Relaxed structures from a DFT study of the aqueous cleavage of the Si-Si bond of SiH2(OH)-Si(SiH3)(GeH3)2 (a cluster model of SiGe) by F⁻; 3 further explicit waters

They can include metastable forms and fragments. Learned potentials proposed many of the starting structures.

The reactants' complex (1 F, 2 Ge, 18 H, 4 O and 3 Si atoms, charge -1, singlet), relaxed in B3LYP-D4 in a continuum of water:
28
pbc="F F F"
O 0.478 1.639 1.574
Si 1.015 0.087 1.766
Si 0.971 -1.162 -0.223
Si 2.699 -0.498 -1.657
Ge 1.311 -3.47 0.32
Ge -1.117 -0.981 -1.377
F -1.989 2.016 1.451
O -2.137 3.241 -0.83
O -3.054 -0.292 2.055
O 0.688 3.127 -0.835
H -0.53 1.791 1.539
H 0.213 -0.618 2.804
H 2.421 0.171 2.243
H 2.739 -1.369 -2.863
H 2.529 0.908 -2.108
H 4.013 -0.607 -0.966
H 0.189 -3.983 1.248
H 1.311 -4.336 -0.957
H 2.661 -3.681 1.039
H -1.034 -1.719 -2.731
H -1.499 0.486 -1.652
H -2.255 -1.634 -0.562
H -2.143 2.752 0.041
H -2.458 2.595 -1.478
H -2.657 0.585 1.805
H -2.848 -0.872 1.307
H 0.768 2.599 -0.013
H -0.285 3.222 -0.939

The products' complex (1 F, 2 Ge, 18 H, 4 O and 3 Si atoms, charge -1, singlet), relaxed in B3LYP-D4 in a continuum of water:
28
pbc="F F F"
O -1.021 1.235 2.523
Si 0.028 2.32 2.045
Si 0.613 -0.051 -1.175
Si 1.365 1.945 -2.14
Ge -0.395 -1.461 -2.821
Ge 2.43 -1.207 -0.139
F -0.472 3.103 0.681
O -2.319 -2.191 0.754
O -0.492 -1.339 2.593
O -3.165 0.543 1.018
H -0.638 -0.341 2.564
H 1.353 1.767 1.652
H 0.229 3.442 3.005
H 0.227 2.759 -2.646
H 2.135 2.761 -1.166
H 2.258 1.636 -3.289
H -0.967 -2.737 -2.164
H 0.643 -1.895 -3.878
H -1.55 -0.742 -3.55
H 3.388 -1.774 -1.208
H 3.241 -0.273 0.783
H 1.912 -2.387 0.713
H -1.594 -1.95 1.386
H -1.871 -2.385 -0.084
H -0.41 0.255 -0.147
H 0.423 -1.476 2.305
H -2.385 0.84 1.558
H -2.967 -0.397 0.828

An intermediate (1 F, 2 Ge, 18 H, 4 O and 3 Si atoms, charge -1, singlet), relaxed in B3LYP-D4 in a continuum of water:
28
pbc="F F F"
O 0.805 -1.805 1.753
Si -0.822 -1.431 1.067
Si 0.009 -0.444 -0.927
Si 0.016 -2.149 -2.536
Ge -1.242 1.342 -1.913
Ge 2.274 0.33 -0.849
F -2.513 -0.961 0.502
O -2.858 1.611 1.428
O 1.66 0.536 2.742
O -0.155 2.38 1.755
H 1.407 -2.296 1.174
H -1.128 -0.696 2.32
H -1.226 -2.86 0.924
H 0.55 -1.689 -3.848
H 0.855 -3.298 -2.093
H -1.358 -2.674 -2.774
H -1.068 2.667 -1.138
H -0.749 1.604 -3.357
H -2.754 1.04 -1.998
H 2.839 0.53 -2.277
H 3.215 -0.661 -0.127
H 2.397 1.691 -0.127
H -1.919 1.866 1.563
H -2.809 0.699 1.074
H 2.523 0.753 2.36
H 1.428 -0.359 2.364
H 0.133 2.563 0.848
H 0.491 1.709 2.092

An intermediate (1 F, 2 Ge, 18 H, 4 O and 3 Si atoms, charge -1, singlet), relaxed in B3LYP-D4 in a continuum of water:
28
pbc="F F F"
O 0.517 -1.682 2.035
Si 1.755 -0.738 2.508
Si 0.447 0.581 -1.459
Si -0.73 1.706 -3.161
Ge 2.377 2.033 -1.536
Ge -0.652 1.75 0.348
F 2.955 -1.685 3.078
O -2.445 -2.891 -0.147
O -2.242 -1.28 2.088
O 0.296 -2.612 -0.388
H 0.49 -2.075 1.098
H 1.319 0.078 3.653
H 2.36 0.017 1.398
H -2.155 1.255 -3.255
H -0.811 3.201 -3.075
H -0.156 1.437 -4.518
H 3.372 1.8 -0.36
H 2.114 3.571 -1.514
H 3.24 1.812 -2.815
H -0.771 3.303 0.247
H 0.018 1.52 1.737
H -2.123 1.276 0.573
H -2.755 -3.768 0.124
H -2.471 -2.342 0.676
H -2.392 -0.378 1.761
H -1.264 -1.348 2.171
H 0.385 -1.75 -0.874
H -0.677 -2.792 -0.392

A reactant or product on its own (2 Ge, 12 H, 1 O and 3 Si atoms, singlet), relaxed in B3LYP-D4 in a continuum of water:
18
pbc="F F F"
O 0.926 -2.848 -0.877
Si 1.531 -1.292 -0.911
Si -0.009 0.227 -0.011
Si 0.881 2.394 -0.012
Ge -2.026 0.162 -1.299
Ge -0.486 -0.453 2.234
H 0.564 -3.176 -0.039
H 1.805 -1.03 -2.345
H 2.819 -1.22 -0.166
H 2.142 2.446 0.775
H -0.087 3.348 0.592
H 1.176 2.843 -1.399
H -3.086 1.11 -0.699
H -1.758 0.593 -2.756
H -2.608 -1.266 -1.314
H 0.783 -0.387 3.109
H -1.008 -1.906 2.251
H -1.561 0.455 2.867
